Relaxed structures from a DFT study of these cases:
- a 2-atom In cluster on bare tetragonal W2N(001), of the β-Mo2N type
- a single In adatom on bare tetragonal W2N(001), of the β-Mo2N type
- a 3-atom In cluster on bare tetragonal W2N(001), of the β-Mo2N type
- a 4-atom In cluster on bare tetragonal W2N(001), of the β-Mo2N type
- a 5-atom In cluster on bare tetragonal W2N(001), of the β-Mo2N type
- a 6-atom In cluster on bare tetragonal W2N(001), of the β-Mo2N type

They can include metastable forms and reference structures, such as a clean host or a free molecule. Learned potentials proposed many of the starting structures, and made any amorphous part.

A slab (InN32W64), relaxed in PBEsol with the first 48 atoms held:
97
Lattice="12.1025 0 0 0 12.1025 0 0 0 24.8" pbc="T T F"
W 3.026 0 2
W 9.077 0 2
W 0 3.026 2
W 6.051 3.026 2
W 3.026 6.051 2
W 9.077 6.051 2
W 0 9.077 2
W 6.051 9.077 2
N 4.538 1.513 2.143
N 10.59 1.513 2.143
N 1.513 4.538 2.143
N 7.564 4.538 2.143
N 4.538 7.564 2.143
N 10.59 7.564 2.143
N 1.513 10.59 2.143
N 7.564 10.59 2.143
W 0 0 2.286
W 6.051 0 2.286
W 3.026 3.026 2.286
W 9.077 3.026 2.286
W 0 6.051 2.286
W 6.051 6.051 2.286
W 3.026 9.077 2.286
W 9.077 9.077 2.286
W 1.513 1.513 3.96
W 7.564 1.513 3.96
W 4.538 4.538 3.96
W 10.59 4.538 3.96
W 1.513 7.564 3.96
W 7.564 7.564 3.96
W 4.538 10.59 3.96
W 10.59 10.59 3.96
N 3.026 0 4.103
N 9.077 0 4.103
N 0 3.026 4.103
N 6.051 3.026 4.103
N 3.026 6.051 4.103
N 9.077 6.051 4.103
N 0 9.077 4.103
N 6.051 9.077 4.103
W 4.538 1.513 4.246
W 10.59 1.513 4.246
W 1.513 4.538 4.246
W 7.564 4.538 4.246
W 4.538 7.564 4.246
W 10.59 7.564 4.246
W 1.513 10.59 4.246
W 7.564 10.59 4.246
W 6.059 0.009 6.116
N 1.508 1.51 6.067
N 7.567 1.51 6.065
W 3.019 3.026 6.136
W 9.068 3.018 6.116
N 4.533 4.544 6.071
N 10.587 4.534 6.067
W 0 6.044 6.136
W 6.051 6.058 6.136
N 1.518 7.559 6.071
N 7.566 7.568 6.066
W 3.033 9.077 6.136
W 9.086 9.085 6.115
N 4.543 10.592 6.066
N 10.586 10.593 6.065
W 12.095 12.093 6.116
W 3.026 0 6.322
W 9.077 0 6.333
W 0.007 3.033 6.321
W 6.043 3.034 6.32
W 3.026 6.051 6.327
W 9.077 6.051 6.322
W 0.008 9.069 6.32
W 6.044 9.07 6.321
W 4.535 1.515 7.97
W 10.578 1.502 8.009
W 1.511 4.536 7.973
W 7.562 4.542 7.97
W 4.54 7.566 7.972
W 10.592 7.561 7.97
W 1.516 10.587 7.97
W 7.575 10.601 8.009
W 1.533 1.53 8.064
W 7.561 1.516 8.096
W 4.55 4.527 8.067
W 10.607 4.559 8.064
W 7.547 7.543 8.063
W 1.502 7.575 8.067
W 4.518 10.573 8.064
W 10.594 10.586 8.096
N 6.002 0.007 8.27
N 3.027 3.041 8.344
N 9.07 3.075 8.27
N 0.015 6.052 8.344
N 6.036 6.05 8.344
N 9.084 9.028 8.269
N 3.025 9.062 8.344
N 0.049 12.096 8.27
In 9.077 0 9.982

A slab (InN32W64, net moment 0.3 μB), relaxed in r2SCAN+rVV10 with the first 48 atoms held:
97
Lattice="12.1025 0 0 0 12.1025 0 0 0 24.8" pbc="T T F"
W 3.026 0 2
W 9.077 0 2
W 0 3.026 2
W 6.051 3.026 2
W 3.026 6.051 2
W 9.077 6.051 2
W 0 9.077 2
W 6.051 9.077 2
N 4.538 1.513 2.143
N 10.59 1.513 2.143
N 1.513 4.538 2.143
N 7.564 4.538 2.143
N 4.538 7.564 2.143
N 10.59 7.564 2.143
N 1.513 10.59 2.143
N 7.564 10.59 2.143
W 0 0 2.286
W 6.051 0 2.286
W 3.026 3.026 2.286
W 9.077 3.026 2.286
W 0 6.051 2.286
W 6.051 6.051 2.286
W 3.026 9.077 2.286
W 9.077 9.077 2.286
W 1.513 1.513 3.96
W 7.564 1.513 3.96
W 4.538 4.538 3.96
W 10.59 4.538 3.96
W 1.513 7.564 3.96
W 7.564 7.564 3.96
W 4.538 10.59 3.96
W 10.59 10.59 3.96
N 3.026 0 4.103
N 9.077 0 4.103
N 0 3.026 4.103
N 6.051 3.026 4.103
N 3.026 6.051 4.103
N 9.077 6.051 4.103
N 0 9.077 4.103
N 6.051 9.077 4.103
W 4.538 1.513 4.246
W 10.59 1.513 4.246
W 1.513 4.538 4.246
W 7.564 4.538 4.246
W 4.538 7.564 4.246
W 10.59 7.564 4.246
W 1.513 10.59 4.246
W 7.564 10.59 4.246
W 6.063 0.009 6.109
N 1.505 1.508 6.071
N 7.566 1.511 6.069
W 3.015 3.026 6.144
W 9.068 3.014 6.109
N 4.532 4.546 6.076
N 10.585 4.531 6.071
W 0 6.04 6.144
W 6.051 6.063 6.144
N 1.52 7.557 6.076
N 7.569 7.572 6.071
W 3.037 9.077 6.144
W 9.086 9.089 6.109
N 4.546 10.595 6.071
N 10.588 10.592 6.07
W 12.091 12.094 6.11
W 3.026 0 6.337
W 0.008 3.034 6.339
W 6.041 3.036 6.336
W 3.026 6.051 6.346
W 9.077 6.051 6.337
W 0.011 9.067 6.336
W 6.043 9.069 6.339
W 9.077 0 6.353
W 4.541 1.512 7.97
W 10.575 1.499 8.019
W 1.51 4.536 7.977
W 7.565 4.536 7.97
W 4.541 7.567 7.977
W 10.588 7.566 7.97
W 1.511 10.591 7.97
W 7.578 10.604 8.019
W 1.545 1.538 8.076
W 7.565 1.513 8.11
W 4.554 4.523 8.081
W 10.615 4.571 8.076
W 7.538 7.531 8.076
W 1.497 7.58 8.081
W 4.506 10.564 8.076
W 10.589 10.591 8.11
N 5.998 0.003 8.274
N 9.074 3.08 8.274
N 9.08 9.023 8.274
N 0.054 12.1 8.274
N 3.032 3.044 8.374
N 6.033 6.045 8.375
N 0.018 6.058 8.374
N 3.019 9.059 8.374
In 9.076 0 10.019

A slab (InN32W64), relaxed in RPBE with the first 48 atoms held:
97
Lattice="12.1025 0 0 0 12.1025 0 0 0 24.8" pbc="T T F"
W 3.026 0 2
W 9.077 0 2
W 0 3.026 2
W 6.051 3.026 2
W 3.026 6.051 2
W 9.077 6.051 2
W 0 9.077 2
W 6.051 9.077 2
N 4.538 1.513 2.143
N 10.59 1.513 2.143
N 1.513 4.538 2.143
N 7.564 4.538 2.143
N 4.538 7.564 2.143
N 10.59 7.564 2.143
N 1.513 10.59 2.143
N 7.564 10.59 2.143
W 0 0 2.286
W 6.051 0 2.286
W 3.026 3.026 2.286
W 9.077 3.026 2.286
W 0 6.051 2.286
W 6.051 6.051 2.286
W 3.026 9.077 2.286
W 9.077 9.077 2.286
W 1.513 1.513 3.96
W 7.564 1.513 3.96
W 4.538 4.538 3.96
W 10.59 4.538 3.96
W 1.513 7.564 3.96
W 7.564 7.564 3.96
W 4.538 10.59 3.96
W 10.59 10.59 3.96
N 3.026 0 4.103
N 9.077 0 4.103
N 0 3.026 4.103
N 6.051 3.026 4.103
N 3.026 6.051 4.103
N 9.077 6.051 4.103
N 0 9.077 4.103
N 6.051 9.077 4.103
W 4.538 1.513 4.246
W 10.59 1.513 4.246
W 1.513 4.538 4.246
W 7.564 4.538 4.246
W 4.538 7.564 4.246
W 10.59 7.564 4.246
W 1.513 10.59 4.246
W 7.564 10.59 4.246
N 1.508 1.509 6.132
N 7.567 1.51 6.13
N 4.535 4.542 6.137
N 10.586 4.534 6.132
N 1.517 7.56 6.137
N 7.568 7.569 6.131
N 4.543 10.594 6.132
N 10.587 10.592 6.13
W 6.061 0.013 6.199
W 3.021 3.023 6.216
W 9.065 3.016 6.199
W 12.1 6.047 6.215
W 6.054 6.056 6.216
W 3.03 9.079 6.216
W 9.089 9.087 6.199
W 12.093 12.09 6.199
W 3.026 0 6.409
W 9.077 0 6.427
W 0.006 3.031 6.408
W 6.044 3.033 6.411
W 3.026 6.051 6.413
W 9.077 6.051 6.409
W 0.008 9.069 6.411
W 6.045 9.071 6.407
W 4.534 1.516 8.087
W 10.579 1.502 8.129
W 1.51 4.535 8.086
W 7.561 4.543 8.087
W 4.542 7.567 8.086
W 10.592 7.56 8.087
W 1.517 10.587 8.087
W 7.575 10.6 8.129
W 1.533 1.534 8.17
W 7.568 1.509 8.21
W 4.548 4.529 8.175
W 10.61 4.559 8.17
W 7.543 7.544 8.17
W 1.504 7.573 8.175
W 4.518 10.569 8.17
W 10.586 10.594 8.209
N 6.001 0.004 8.419
N 9.073 3.076 8.419
N 9.081 9.027 8.419
N 0.05 12.098 8.419
N 3.027 3.043 8.503
N 0.017 6.052 8.503
N 6.035 6.051 8.503
N 3.025 9.06 8.503
In 9.077 0 10.242

A slab (In2N32W64), relaxed in PBEsol with the first 48 atoms held:
98
Lattice="12.1025 0 0 0 12.1025 0 0 0 24.8" pbc="T T F"
W 3.026 0 2
W 9.077 0 2
W 0 3.026 2
W 6.051 3.026 2
W 3.026 6.051 2
W 9.077 6.051 2
W 0 9.077 2
W 6.051 9.077 2
N 4.538 1.513 2.143
N 10.59 1.513 2.143
N 1.513 4.538 2.143
N 7.564 4.538 2.143
N 4.538 7.564 2.143
N 10.59 7.564 2.143
N 1.513 10.59 2.143
N 7.564 10.59 2.143
W 0 0 2.286
W 6.051 0 2.286
W 3.026 3.026 2.286
W 9.077 3.026 2.286
W 0 6.051 2.286
W 6.051 6.051 2.286
W 3.026 9.077 2.286
W 9.077 9.077 2.286
W 1.513 1.513 3.96
W 7.564 1.513 3.96
W 4.538 4.538 3.96
W 10.59 4.538 3.96
W 1.513 7.564 3.96
W 7.564 7.564 3.96
W 4.538 10.59 3.96
W 10.59 10.59 3.96
N 3.026 0 4.103
N 9.077 0 4.103
N 0 3.026 4.103
N 6.051 3.026 4.103
N 3.026 6.051 4.103
N 9.077 6.051 4.103
N 0 9.077 4.103
N 6.051 9.077 4.103
W 4.538 1.513 4.246
W 10.59 1.513 4.246
W 1.513 4.538 4.246
W 7.564 4.538 4.246
W 4.538 7.564 4.246
W 10.59 7.564 4.246
W 1.513 10.59 4.246
W 7.564 10.59 4.246
W 3.024 9.076 5.973
W 12.08 0.001 6.109
N 1.513 1.506 6.063
N 7.555 1.514 6.076
W 3.027 3.02 6.137
W 9.073 3.033 6.131
N 4.541 4.535 6.071
N 10.596 4.548 6.073
W 0.007 6.067 6.147
W 6.053 6.054 6.134
N 1.52 7.577 6.072
N 7.566 7.567 6.067
W 9.087 9.086 6.126
N 4.532 10.581 6.074
N 10.588 10.589 6.063
W 6.032 12.089 6.16
W 3.059 0.027 6.321
W 9.069 0.002 6.324
W 0 3.022 6.319
W 6.053 3.026 6.328
W 3.025 6.041 6.319
W 9.068 6.043 6.325
W 6.062 9.093 6.33
W 12.087 9.053 6.325
W 4.537 1.531 7.979
W 10.586 1.525 7.97
W 1.523 4.512 7.969
W 7.57 4.538 7.973
W 4.52 7.572 7.984
W 10.596 7.594 8.022
N 3.018 9.081 7.999
W 1.515 10.598 7.972
W 7.582 10.59 7.978
W 1.53 1.525 8.057
W 7.578 1.503 8.07
W 10.575 4.502 8.066
W 4.539 4.558 8.064
W 1.451 7.459 8.11
W 7.536 7.534 8.061
W 10.618 10.575 8.099
W 4.605 10.661 8.105
N 12.084 0.062 8.264
N 3.042 3.027 8.348
N 9.055 3.022 8.348
N 6.052 6.036 8.346
N 12.071 5.959 8.325
N 9.034 9.083 8.284
N 6.08 0.039 8.384
In 0.035 9.099 10.011
In 3.172 9.081 10.325

A slab (In2N32W64, net moment 0.1 μB), relaxed in r2SCAN+rVV10 with the first 48 atoms held:
98
Lattice="12.1025 0 0 0 12.1025 0 0 0 24.8" pbc="T T F"
W 3.026 0 2
W 9.077 0 2
W 0 3.026 2
W 6.051 3.026 2
W 3.026 6.051 2
W 9.077 6.051 2
W 0 9.077 2
W 6.051 9.077 2
N 4.538 1.513 2.143
N 10.59 1.513 2.143
N 1.513 4.538 2.143
N 7.564 4.538 2.143
N 4.538 7.564 2.143
N 10.59 7.564 2.143
N 1.513 10.59 2.143
N 7.564 10.59 2.143
W 0 0 2.286
W 6.051 0 2.286
W 3.026 3.026 2.286
W 9.077 3.026 2.286
W 0 6.051 2.286
W 6.051 6.051 2.286
W 3.026 9.077 2.286
W 9.077 9.077 2.286
W 1.513 1.513 3.96
W 7.564 1.513 3.96
W 4.538 4.538 3.96
W 10.59 4.538 3.96
W 1.513 7.564 3.96
W 7.564 7.564 3.96
W 4.538 10.59 3.96
W 10.59 10.59 3.96
N 3.026 0 4.103
N 9.077 0 4.103
N 0 3.026 4.103
N 6.051 3.026 4.103
N 3.026 6.051 4.103
N 9.077 6.051 4.103
N 0 9.077 4.103
N 6.051 9.077 4.103
W 4.538 1.513 4.246
W 10.59 1.513 4.246
W 1.513 4.538 4.246
W 7.564 4.538 4.246
W 4.538 7.564 4.246
W 10.59 7.564 4.246
W 1.513 10.59 4.246
W 7.564 10.59 4.246
W 3.023 9.076 5.942
W 12.078 -0.001 6.103
N 1.51 1.502 6.067
N 7.551 1.512 6.084
W 3.026 3.018 6.144
W 9.071 3.034 6.136
N 4.54 4.531 6.077
N 10.599 4.551 6.081
W 6.053 6.055 6.142
N 1.529 7.583 6.084
N 7.567 7.568 6.072
W 9.089 9.086 6.124
N 4.523 10.573 6.086
N 10.586 10.591 6.066
W 0.01 6.071 6.157
W 6.029 12.087 6.17
W 3.071 0.037 6.338
W 9.066 0.003 6.34
W 0 3.021 6.334
W 6.056 3.029 6.347
W 3.025 6.038 6.337
W 9.066 6.04 6.345
W 12.079 9.042 6.344
W 6.062 9.095 6.348
W 4.534 1.534 7.984
W 10.588 1.525 7.97
W 1.525 4.51 7.972
W 7.572 4.538 7.976
W 4.509 7.58 7.985
W 10.594 7.604 8.035
N 3.014 9.083 7.973
W 1.517 10.595 7.973
W 7.586 10.586 7.981
W 1.537 1.529 8.069
W 7.586 1.502 8.084
W 10.573 4.489 8.08
W 4.541 4.567 8.077
W 1.431 7.439 8.13
W 7.527 7.526 8.073
W 10.626 10.568 8.113
W 4.623 10.679 8.126
N 12.083 0.07 8.265
N 9.028 9.081 8.295
N 6.093 0.053 8.42
N 3.048 3.033 8.376
N 9.05 3.02 8.379
N 12.054 5.939 8.354
N 6.05 6.035 8.375
In 0.036 9.107 10.041
In 3.152 9.11 10.298

A slab (In2N32W64), relaxed in RPBE with the first 48 atoms held:
98
Lattice="12.1025 0 0 0 12.1025 0 0 0 24.8" pbc="T T F"
W 3.026 0 2
W 9.077 0 2
W 0 3.026 2
W 6.051 3.026 2
W 3.026 6.051 2
W 9.077 6.051 2
W 0 9.077 2
W 6.051 9.077 2
N 4.538 1.513 2.143
N 10.59 1.513 2.143
N 1.513 4.538 2.143
N 7.564 4.538 2.143
N 4.538 7.564 2.143
N 10.59 7.564 2.143
N 1.513 10.59 2.143
N 7.564 10.59 2.143
W 0 0 2.286
W 6.051 0 2.286
W 3.026 3.026 2.286
W 9.077 3.026 2.286
W 0 6.051 2.286
W 6.051 6.051 2.286
W 3.026 9.077 2.286
W 9.077 9.077 2.286
W 1.513 1.513 3.96
W 7.564 1.513 3.96
W 4.538 4.538 3.96
W 10.59 4.538 3.96
W 1.513 7.564 3.96
W 7.564 7.564 3.96
W 4.538 10.59 3.96
W 10.59 10.59 3.96
N 3.026 0 4.103
N 9.077 0 4.103
N 0 3.026 4.103
N 6.051 3.026 4.103
N 3.026 6.051 4.103
N 9.077 6.051 4.103
N 0 9.077 4.103
N 6.051 9.077 4.103
W 4.538 1.513 4.246
W 10.59 1.513 4.246
W 1.513 4.538 4.246
W 7.564 4.538 4.246
W 4.538 7.564 4.246
W 10.59 7.564 4.246
W 1.513 10.59 4.246
W 7.564 10.59 4.246
N 1.51 1.509 6.128
N 7.555 1.51 6.144
N 4.541 4.535 6.136
N 10.596 4.547 6.141
N 1.517 7.572 6.13
N 7.568 7.569 6.131
W 3.022 9.074 6.077
N 4.531 10.581 6.135
N 10.587 10.591 6.126
W 3.024 3.024 6.215
W 9.075 3.029 6.213
W 0.01 6.07 6.229
W 6.051 6.055 6.21
W 9.089 9.088 6.208
W 6.034 12.087 6.237
W 12.081 12.1 6.192
W 3.05 0.022 6.408
W 9.07 0.005 6.415
W 6.054 3.028 6.415
W 12.1 3.022 6.406
W 3.028 6.046 6.409
W 9.068 6.043 6.411
W 6.059 9.088 6.417
W 12.092 9.064 6.415
W 4.537 1.526 8.09
W 10.586 1.523 8.088
W 1.521 4.52 8.083
W 7.568 4.54 8.088
W 4.529 7.563 8.104
W 10.602 7.589 8.135
W 1.508 10.595 8.099
W 7.575 10.592 8.091
W 1.535 1.529 8.164
W 7.578 1.51 8.18
W 10.569 4.508 8.174
W 4.536 4.555 8.172
W 1.454 7.49 8.219
W 7.542 7.535 8.166
N 3.022 9.082 8.158
W 10.617 10.569 8.211
W 4.6 10.66 8.212
N 12.089 0.062 8.416
N 9.03 9.081 8.432
N 6.08 0.042 8.539
N 3.043 3.029 8.505
N 9.056 3.025 8.512
N 6.054 6.034 8.503
N 12.076 5.966 8.471
In 0.006 9.106 10.277
In 3.227 9.084 10.585

A slab (In3N32W64), relaxed in PBEsol with the first 48 atoms held:
99
Lattice="12.1025 0 0 0 12.1025 0 0 0 24.8" pbc="T T F"
W 3.026 0 2
W 9.077 0 2
W 0 3.026 2
W 6.051 3.026 2
W 3.026 6.051 2
W 9.077 6.051 2
W 0 9.077 2
W 6.051 9.077 2
N 4.538 1.513 2.143
N 10.59 1.513 2.143
N 1.513 4.538 2.143
N 7.564 4.538 2.143
N 4.538 7.564 2.143
N 10.59 7.564 2.143
N 1.513 10.59 2.143
N 7.564 10.59 2.143
W 0 0 2.286
W 6.051 0 2.286
W 3.026 3.026 2.286
W 9.077 3.026 2.286
W 0 6.051 2.286
W 6.051 6.051 2.286
W 3.026 9.077 2.286
W 9.077 9.077 2.286
W 1.513 1.513 3.96
W 7.564 1.513 3.96
W 4.538 4.538 3.96
W 10.59 4.538 3.96
W 1.513 7.564 3.96
W 7.564 7.564 3.96
W 4.538 10.59 3.96
W 10.59 10.59 3.96
N 3.026 0 4.103
N 9.077 0 4.103
N 0 3.026 4.103
N 6.051 3.026 4.103
N 3.026 6.051 4.103
N 9.077 6.051 4.103
N 0 9.077 4.103
N 6.051 9.077 4.103
W 4.538 1.513 4.246
W 10.59 1.513 4.246
W 1.513 4.538 4.246
W 7.564 4.538 4.246
W 4.538 7.564 4.246
W 10.59 7.564 4.246
W 1.513 10.59 4.246
W 7.564 10.59 4.246
W 12.099 0.003 5.956
W 6.069 0.003 6.131
N 1.502 1.499 6.074
N 7.57 1.51 6.058
W 9.063 3.039 6.076
N 4.527 4.536 6.072
N 10.592 4.532 6.058
W 12.1 6.033 6.131
W 6.043 6.059 6.127
N 1.517 7.557 6.067
N 7.567 7.575 6.072
W 3.025 9.077 6.132
N 4.546 10.586 6.067
N 10.603 10.6 6.073
W 3.003 3.02 6.153
W 9.082 9.1 6.153
W 3.044 0.011 6.319
W 6.048 3.022 6.316
W 0.046 3.059 6.315
W 3.031 6.055 6.328
W 9.08 6.053 6.316
W 6.047 9.071 6.327
W 12.091 9.058 6.319
W 9.044 12.056 6.315
N 0 -0.001 7.992
W 4.564 1.503 7.973
W 10.588 1.515 7.961
W 1.491 4.538 8.03
W 7.552 4.551 7.958
W 10.601 7.539 7.973
W 4.543 7.56 7.967
W 1.499 10.603 7.976
W 7.564 10.611 8.029
W 7.575 1.475 8.095
W 1.621 1.603 8.112
W 4.584 4.542 8.063
W 10.628 4.527 8.095
W 7.561 7.519 8.063
W 1.532 7.604 8.059
W 10.499 10.482 8.111
W 4.499 10.571 8.059
N 9.01 3.092 8.189
N 3.117 3.069 8.34
N 0.011 6.093 8.298
N 9.034 8.986 8.339
N 6.009 12.091 8.298
N 6.037 6.065 8.358
N 3.04 9.063 8.355
In 9.122 0.06 10.011
In 12.042 2.98 10.011
In 0.206 11.897 10.35

A slab (In3N32W64), relaxed in PBEsol with the first 48 atoms held:
99
Lattice="12.1025 0 0 0 12.1025 0 0 0 24.8" pbc="T T F"
W 3.026 0 2
W 9.077 0 2
W 0 3.026 2
W 6.051 3.026 2
W 3.026 6.051 2
W 9.077 6.051 2
W 0 9.077 2
W 6.051 9.077 2
N 4.538 1.513 2.143
N 10.59 1.513 2.143
N 1.513 4.538 2.143
N 7.564 4.538 2.143
N 4.538 7.564 2.143
N 10.59 7.564 2.143
N 1.513 10.59 2.143
N 7.564 10.59 2.143
W 0 0 2.286
W 6.051 0 2.286
W 3.026 3.026 2.286
W 9.077 3.026 2.286
W 0 6.051 2.286
W 6.051 6.051 2.286
W 3.026 9.077 2.286
W 9.077 9.077 2.286
W 1.513 1.513 3.96
W 7.564 1.513 3.96
W 4.538 4.538 3.96
W 10.59 4.538 3.96
W 1.513 7.564 3.96
W 7.564 7.564 3.96
W 4.538 10.59 3.96
W 10.59 10.59 3.96
N 3.026 0 4.103
N 9.077 0 4.103
N 0 3.026 4.103
N 6.051 3.026 4.103
N 3.026 6.051 4.103
N 9.077 6.051 4.103
N 0 9.077 4.103
N 6.051 9.077 4.103
W 4.538 1.513 4.246
W 10.59 1.513 4.246
W 1.513 4.538 4.246
W 7.564 4.538 4.246
W 4.538 7.564 4.246
W 10.59 7.564 4.246
W 1.513 10.59 4.246
W 7.564 10.59 4.246
W 0.001 6.052 5.975
W 0.01 0.004 6.126
W 6.053 0.002 6.131
N 1.513 1.506 6.063
N 7.572 1.521 6.07
W 3.024 3.008 6.112
W 9.084 3.033 6.125
N 4.532 4.538 6.06
N 10.602 4.55 6.066
W 6.055 6.061 6.126
N 1.504 7.555 6.069
N 7.558 7.564 6.062
W 9.059 9.075 6.112
N 4.534 10.585 6.074
N 10.589 10.583 6.059
W 3.007 9.058 6.16
W 6.041 3.019 6.318
W 12.093 3.01 6.315
W 9.062 6.042 6.315
W 3.056 6.086 6.323
W 0.035 9.107 6.322
W 6.044 9.079 6.324
W 3.028 12.096 6.324
W 9.071 12.092 6.318
W 4.55 1.514 7.966
W 10.621 1.516 8.013
W 1.502 4.531 7.978
W 7.567 4.57 8.013
N 0.008 6.059 8.01
W 4.552 7.566 7.984
W 10.582 7.553 7.978
W 1.515 10.603 7.984
W 7.566 10.602 7.966
W 1.494 1.545 8.098
W 7.519 1.467 8.064
W 10.498 4.447 8.109
W 4.538 4.537 8.052
W 7.596 7.545 8.098
W 1.599 7.65 8.107
W 4.544 10.595 8.067
W 10.589 10.588 8.051
N 8.997 2.946 8.271
N 3.08 3.003 8.281
N 6.012 6.073 8.295
N 9.055 9.131 8.28
N 0.022 12.063 8.295
N 3.071 9.122 8.39
N 6.03 12.081 8.36
In 0.019 3.039 10.029
In 9.09 6.07 10.028
In 0.203 6.254 10.38

A slab (In3N32W64), relaxed in PBEsol with the first 48 atoms held:
99
Lattice="12.1025 0 0 0 12.1025 0 0 0 24.8" pbc="T T F"
W 3.026 0 2
W 9.077 0 2
W 0 3.026 2
W 6.051 3.026 2
W 3.026 6.051 2
W 9.077 6.051 2
W 0 9.077 2
W 6.051 9.077 2
N 4.538 1.513 2.143
N 10.59 1.513 2.143
N 1.513 4.538 2.143
N 7.564 4.538 2.143
N 4.538 7.564 2.143
N 10.59 7.564 2.143
N 1.513 10.59 2.143
N 7.564 10.59 2.143
W 0 0 2.286
W 6.051 0 2.286
W 3.026 3.026 2.286
W 9.077 3.026 2.286
W 0 6.051 2.286
W 6.051 6.051 2.286
W 3.026 9.077 2.286
W 9.077 9.077 2.286
W 1.513 1.513 3.96
W 7.564 1.513 3.96
W 4.538 4.538 3.96
W 10.59 4.538 3.96
W 1.513 7.564 3.96
W 7.564 7.564 3.96
W 4.538 10.59 3.96
W 10.59 10.59 3.96
N 3.026 0 4.103
N 9.077 0 4.103
N 0 3.026 4.103
N 6.051 3.026 4.103
N 3.026 6.051 4.103
N 9.077 6.051 4.103
N 0 9.077 4.103
N 6.051 9.077 4.103
W 4.538 1.513 4.246
W 10.59 1.513 4.246
W 1.513 4.538 4.246
W 7.564 4.538 4.246
W 4.538 7.564 4.246
W 10.59 7.564 4.246
W 1.513 10.59 4.246
W 7.564 10.59 4.246
W 0.015 0.005 6.118
W 6.062 0.011 6.139
N 1.514 1.511 6.068
N 7.57 1.519 6.065
W 3.021 3.01 6.118
W 9.084 3.033 6.093
N 4.538 4.538 6.06
N 10.59 4.538 6.055
W 12.096 6.044 6.092
W 6.056 6.066 6.118
N 1.507 7.558 6.065
N 7.562 7.565 6.068
W 3.015 9.067 6.138
W 9.061 9.072 6.118
N 4.539 10.59 6.069
N 10.589 10.589 6.059
W 0.003 3.022 6.318
W 6.036 3.015 6.316
W 3.04 6.062 6.316
W 9.073 6.055 6.317
W 0.011 9.092 6.316
W 6.043 9.086 6.321
W 3.034 12.094 6.321
W 9.066 12.088 6.316
W 4.546 1.513 7.971
W 10.609 1.532 8.001
W 1.495 4.521 8.001
W 7.584 4.558 8.002
W 10.572 7.545 8.001
W 4.532 7.564 7.971
W 1.513 10.583 7.971
W 7.565 10.597 7.971
W 1.492 1.537 8.102
W 7.528 1.476 8.063
W 4.541 4.538 8.053
W 10.59 4.539 8.11
W 7.59 7.541 8.102
W 1.55 7.601 8.063
W 4.539 10.59 8.063
W 10.591 10.591 8.053
N 9.043 2.991 8.215
N 0.035 6.086 8.214
N 3.076 3.007 8.281
N 6.004 6.071 8.281
N 9.059 9.127 8.281
N 0.02 12.055 8.281
N 3.044 9.095 8.359
N 6.034 12.085 8.359
In 0.035 2.991 10.044
In 9.043 6.086 10.044
In 10.594 4.541 11.851

A slab (In3N32W64, net moment 0.5 μB), relaxed in r2SCAN+rVV10 with the first 48 atoms held:
99
Lattice="12.1025 0 0 0 12.1025 0 0 0 24.8" pbc="T T F"
W 3.026 0 2
W 9.077 0 2
W 0 3.026 2
W 6.051 3.026 2
W 3.026 6.051 2
W 9.077 6.051 2
W 0 9.077 2
W 6.051 9.077 2
N 4.538 1.513 2.143
N 10.59 1.513 2.143
N 1.513 4.538 2.143
N 7.564 4.538 2.143
N 4.538 7.564 2.143
N 10.59 7.564 2.143
N 1.513 10.59 2.143
N 7.564 10.59 2.143
W 0 0 2.286
W 6.051 0 2.286
W 3.026 3.026 2.286
W 9.077 3.026 2.286
W 0 6.051 2.286
W 6.051 6.051 2.286
W 3.026 9.077 2.286
W 9.077 9.077 2.286
W 1.513 1.513 3.96
W 7.564 1.513 3.96
W 4.538 4.538 3.96
W 10.59 4.538 3.96
W 1.513 7.564 3.96
W 7.564 7.564 3.96
W 4.538 10.59 3.96
W 10.59 10.59 3.96
N 3.026 0 4.103
N 9.077 0 4.103
N 0 3.026 4.103
N 6.051 3.026 4.103
N 3.026 6.051 4.103
N 9.077 6.051 4.103
N 0 9.077 4.103
N 6.051 9.077 4.103
W 4.538 1.513 4.246
W 10.59 1.513 4.246
W 1.513 4.538 4.246
W 7.564 4.538 4.246
W 4.538 7.564 4.246
W 10.59 7.564 4.246
W 1.513 10.59 4.246
W 7.564 10.59 4.246
W 12.097 0.005 5.929
W 6.073 0.006 6.138
N 1.493 1.492 6.086
N 7.571 1.518 6.062
W 9.063 3.039 6.056
N 4.521 4.535 6.081
N 10.585 4.531 6.062
W 12.097 6.029 6.138
W 6.039 6.064 6.134
N 1.513 7.556 6.073
N 7.567 7.582 6.081
W 3.027 9.076 6.136
N 4.547 10.59 6.073
N 10.61 10.609 6.086
W 2.996 3.02 6.165
W 9.082 9.106 6.164
W 3.043 0.013 6.338
W 6.044 3.023 6.331
W 0.063 3.075 6.336
W 3.034 6.06 6.347
W 9.08 6.059 6.331
W 6.042 9.069 6.347
W 12.09 9.06 6.337
W 9.028 12.04 6.336
N 12.096 0.007 7.972
W 4.565 1.503 7.977
W 10.586 1.516 7.963
W 1.484 4.542 8.045
W 7.556 4.547 7.956
W 10.6 7.538 7.977
W 4.541 7.562 7.971
W 1.486 10.616 7.978
W 7.56 10.619 8.045
W 7.568 1.457 8.11
W 1.638 1.628 8.131
W 4.596 4.544 8.077
W 10.646 4.535 8.11
W 7.559 7.507 8.077
W 1.536 7.614 8.071
W 10.475 10.465 8.131
W 4.489 10.567 8.071
N 9.007 3.096 8.164
N 0.017 6.108 8.325
N 5.995 12.086 8.325
N 3.134 3.09 8.373
N 6.035 6.068 8.391
N 9.013 8.969 8.372
N 3.038 9.065 8.383
In 9.128 0.079 10.041
In 12.023 2.975 10.041
In 0.19 11.912 10.323
